Relaxed structures: Fm-3m Au(111) on P-3m1 Ba5Nb4O15(0001)

4 cells of Au(111) on 1 of Ba5Nb4O15(0001), with [01-1] along [11-20]; the film is strained by −0.4% and −0.4% in the plane and +0.7% along its normal. The learned potential PET-MAD placed the film on the substrate, for up to three pairs of terminations. DFT then relaxed up to 6 Å on each side of the interface, with the rest of the substrate held and the rest of the film rigid, and the same atoms of each slab alone.

The interface (Au20Ba10Nb8O30), relaxed in r2SCAN+rVV10:
68
Lattice="5.789 0 0 -2.8945 5.0134 0 0 0 48" pbc="T T F"
Ba 0.001 3.347 6.888
O 1.411 0.825 7.144
O 4.366 0.81 7.147
O 2.9 3.378 7.148
Nb 0 0.001 7.962
Ba 2.894 1.672 9.204
O -0.001 1.716 9.457
O -1.408 4.158 9.456
O 1.41 4.155 9.458
Nb 0 3.344 10.502
Ba 0 0 11.734
O 2.894 0 11.734
O -1.447 2.507 11.734
O 1.447 2.507 11.734
Nb 2.894 1.671 12.972
O 1.469 0.848 13.995
O 4.32 0.848 13.995
O 2.894 3.317 13.995
Ba 0 3.342 14.19
Nb 0 0 15.467
O 0 1.647 16.294
O -1.469 4.19 16.294
O 1.468 4.19 16.294
Ba 2.894 1.671 16.772
Ba 0 3.342 18.448
O 1.426 0.823 18.926
O 4.363 0.823 18.926
O 2.894 3.367 18.926
Nb 0 0 19.753
Ba 2.894 1.671 21.03
O 0 1.696 21.225
O -1.426 4.165 21.225
O 1.426 4.165 21.225
Nb 0 3.342 22.248
Ba 0 0 23.486
O 2.894 0 23.486
O -1.447 2.507 23.486
O 1.447 2.507 23.486
Nb 2.891 1.667 24.71
O 1.485 0.842 25.766
O 4.309 0.86 25.762
O 2.879 3.301 25.755
Ba -0.009 3.329 26.012
Nb 2.882 4.996 27.258
O 0.022 1.613 28.092
O -1.514 4.135 28.079
O 1.447 4.204 28.075
Ba 2.887 1.66 28.27
Au -0.224 1.335 31.124
Au -1.669 3.83 31.141
Au 1.224 3.835 31.113
Au 2.66 1.311 31.36
Au 1.141 2.181 33.603
Au 4.068 2.184 33.618
Au -0.294 4.656 33.62
Au 2.596 4.682 33.552
Au 1.114 0.518 35.962
Au 4.009 0.518 35.962
Au -0.333 3.025 35.962
Au 2.562 3.025 35.962
Au -0.329 1.352 38.351
Au 2.565 1.352 38.351
Au -1.777 3.859 38.351
Au 1.118 3.859 38.351
Au 1.117 2.189 40.798
Au 4.012 2.189 40.798
Au -0.33 4.696 40.798
Au 2.565 4.696 40.798

The strained slab of Fm-3m Au(111) alone (Au20), relaxed in r2SCAN+rVV10:
20
Lattice="5.789 0 0 -2.8945 5.0134 0 0 0 23.04" pbc="T T F"
Au -0.332 1.161 6.764
Au 2.563 1.16 6.765
Au -1.779 3.667 6.765
Au 1.116 3.667 6.765
Au 1.091 2.012 9.163
Au 3.986 2.012 9.163
Au -0.356 4.519 9.163
Au 2.538 4.519 9.163
Au 1.074 0.354 11.524
Au 3.969 0.354 11.524
Au -0.373 2.861 11.524
Au 2.522 2.861 11.524
Au -0.369 1.187 13.912
Au 2.525 1.187 13.912
Au -1.816 3.694 13.912
Au 1.078 3.694 13.912
Au 1.078 2.025 16.359
Au 3.972 2.025 16.359
Au -0.37 4.532 16.359
Au 2.525 4.532 16.359
